Relaxed point defects in In3AlSb4 (P-43m)

Each is one defect in a periodic cell, named by the atoms that it adds and removes. Nearby atoms may have rearranged, and its site needn't be the most stable one. Unless it was free, the lattice is the bulk crystal's, which may come from another functional.

One Al vacancy (Al7In24Sb32, net moment 1 μB), relaxed in r2SCAN+rVV10:
63
Lattice="12.8541 0 0 0 12.8541 0 12.8541 12.8541 12.8541" pbc="T T T"
Al 6.427 0 0
Al 0 6.427 0
Al 6.427 6.427 0
In 3.138 3.138 0.073
In 9.716 9.716 0.073
Sb 1.361 1.361 1.361
Sb 11.493 11.493 1.361
Sb 8.011 1.545 1.545
Sb 11.309 4.843 1.545
Sb 4.86 4.86 1.548
Sb 1.545 8.011 1.545
Sb 7.994 7.994 1.548
Sb 4.843 11.309 1.545
In 12.927 3.138 3.138
In 12.781 9.716 3.138
In 9.716 12.781 3.138
In 3.138 12.927 3.138
In 6.433 3.201 3.201
In 3.201 6.433 3.201
In 9.653 6.421 3.201
In 6.421 9.653 3.201
Sb 14.399 11.309 4.843
Sb 11.309 14.399 4.843
Sb 7.983 4.871 4.871
Sb 14.402 4.86 4.86
Sb 4.871 7.983 4.871
Sb 11.306 7.994 4.86
Sb 7.994 11.306 4.86
Sb 4.86 14.402 4.86
Al 6.427 6.427 6.427
Al 12.854 6.427 6.427
In 9.653 9.653 6.433
In 16.055 9.653 6.421
Al 6.427 12.854 6.427
Al 12.854 12.854 6.427
In 9.653 16.055 6.421
In 16.055 16.055 6.433
Sb 7.983 7.983 7.983
Sb 14.402 7.994 7.994
Sb 11.309 11.309 8.011
Sb 17.714 11.306 7.994
Sb 7.994 14.402 7.994
Sb 14.399 14.399 8.011
Sb 11.306 17.714 7.994
Sb 17.725 17.725 7.983
In 12.927 9.716 9.716
In 19.287 9.653 9.653
In 15.992 12.781 9.716
In 9.716 12.927 9.716
In 12.781 15.992 9.716
In 19.275 16.055 9.653
In 9.653 19.287 9.653
In 16.055 19.275 9.653
Sb 20.865 11.309 11.309
Sb 17.697 14.399 11.309
Sb 14.399 17.697 11.309
Sb 20.848 17.714 11.306
Sb 17.714 20.848 11.306
Sb 11.309 20.865 11.309
Sb 14.215 11.493 11.493
Sb 11.493 14.215 11.493
In 22.57 15.992 12.781
In 15.992 22.57 12.781
